Relaxed surfaces of Rb2GeSe3 (C2/m)

Miller indices refer to the conventional cell with roughly a = 14.0 Å, b = 7.2 Å, c = 10.1 Å, beta = 124.3°. A slab's termination, or an adsorbate's site, needn't be the most stable one. Unless it was free, the lattice is the bulk crystal's, which may come from another functional.

A (11-1) slab (4 Ge, 8 Rb and 12 Se atoms), relaxed in r2SCAN+rVV10:
24
Lattice="7.7481 0 0 0.4706 9.0417 0 0 0 25.9356" pbc="T T F"
Rb 3.655 7.109 8.162
Se 5.984 4.683 8.368
Se 7.227 8.383 8.509
Rb 0.684 2.461 8.951
Ge 7.191 6.192 9.587
Se 3.467 0.878 9.937
Se 1.525 5.509 10.327
Ge 5.581 0.162 10.486
Rb 4.263 3.816 11.393
Se 5.913 6.99 11.513
Se 6.841 1.545 11.829
Rb 2.033 8.269 12.397
Rb 7.881 4.563 13.538
Se 2.602 2.246 14.106
Se 4 5.842 14.422
Rb 5.65 9.017 14.542
Ge 3.862 3.629 15.45
Se 0.64 7.323 15.608
Se 5.976 2.913 15.999
Ge 2.723 6.641 16.349
Rb 1.011 1.33 16.984
Se 2.687 4.449 17.427
Se 3.93 8.15 17.567
Rb 6.259 5.724 17.773

A (010) slab (6 Ge, 12 Rb and 18 Se atoms), relaxed in r2SCAN+rVV10:
36
Lattice="9.9375 0 0 2.2078 11.3947 0 0 0 26.5891" pbc="T T F"
Se 0 0 7.95
Ge 0.911 1.394 9.692
Ge 11.235 10.001 9.692
Se 3.22 1.406 9.793
Rb 6.775 1.926 9.82
Se 9.821 3.459 9.789
Se 2.324 7.936 9.789
Rb 5.371 9.469 9.82
Se 8.925 9.989 9.793
Rb 3.007 4.733 9.886
Rb 9.138 6.662 9.886
Se 0 0 11.498
Se 6.073 5.697 11.493
Rb 2.935 1.024 13.295
Se 6.124 2.252 13.295
Rb 9.365 3.41 13.295
Ge 5.137 4.325 13.295
Se 2.849 4.491 13.295
Se 9.297 6.903 13.295
Ge 7.008 7.07 13.295
Rb 2.78 7.985 13.295
Se 6.022 9.143 13.295
Rb 9.21 10.371 13.295
Se 0 0 15.091
Se 6.073 5.697 15.096
Rb 3.007 4.733 16.703
Rb 9.138 6.662 16.703
Se 3.22 1.406 16.796
Rb 6.775 1.926 16.769
Se 9.821 3.459 16.8
Se 2.324 7.936 16.8
Rb 5.371 9.469 16.769
Se 8.925 9.989 16.796
Ge 0.911 1.394 16.897
Ge 11.235 10.001 16.897
Se 0 0 18.639

A (110) slab (4 Ge, 8 Rb and 12 Se atoms), relaxed in r2SCAN+rVV10 with the first 12 atoms held:
24
Lattice="7.7481 0 0 -2.7912 8.6129 0 0 0 26.9173" pbc="T T F"
Se 5.901 4.344 11.108
Ge -0.622 6.287 11.166
Rb 4.892 0.971 11.612
Se -1.981 8.147 11.961
Se 1.4 6.281 12.261
Rb 0.763 3.007 12.935
Rb 4.194 5.606 13.982
Se 3.557 2.332 14.656
Se 6.938 0.466 14.956
Rb 0.065 7.642 15.306
Ge 5.579 2.325 15.752
Se -0.944 4.268 15.81
Rb -0.434 3.658 8.138
Se 6.807 0.437 8.618
Se -0.297 7.157 8.931
Rb 3.314 5.88 9.511
Ge 1.093 0.435 9.668
Se 2.295 2.402 9.751
Se 2.662 6.211 17.166
Ge 3.864 8.178 17.249
Rb 1.643 2.733 17.407
Se 5.254 1.456 17.986
Se -1.85 8.176 18.299
Rb 5.391 4.954 18.779

A (20-1) slab (4 Ge, 8 Rb and 12 Se atoms), relaxed in r2SCAN+rVV10:
24
Lattice="7.1096 0 0 -3.5548 8.3269 0 0 0 28.5864" pbc="T T F"
Se 0 6.102 8.262
Rb 3.555 6.432 8.371
Rb 0 2.882 9.46
Se 3.555 3.193 9.576
Ge 0 6.715 10.471
Se -1.793 8.313 10.951
Se 1.793 8.313 10.951
Ge 3.555 1.614 11.237
Se 0 5.079 12.097
Rb 3.555 5.439 12.268
Se 3.555 2.287 13.439
Rb 0 1.998 13.901
Rb 0 7.408 14.685
Se 3.555 7.12 15.148
Rb 3.555 3.967 16.318
Se 0 4.328 16.49
Ge 3.555 7.793 17.35
Se 1.793 1.093 17.635
Se 5.317 1.093 17.635
Ge 0 2.691 18.115
Se 3.555 6.214 19.01
Rb 0 6.525 19.126
Rb 3.555 2.974 20.215
Se 0 3.305 20.324
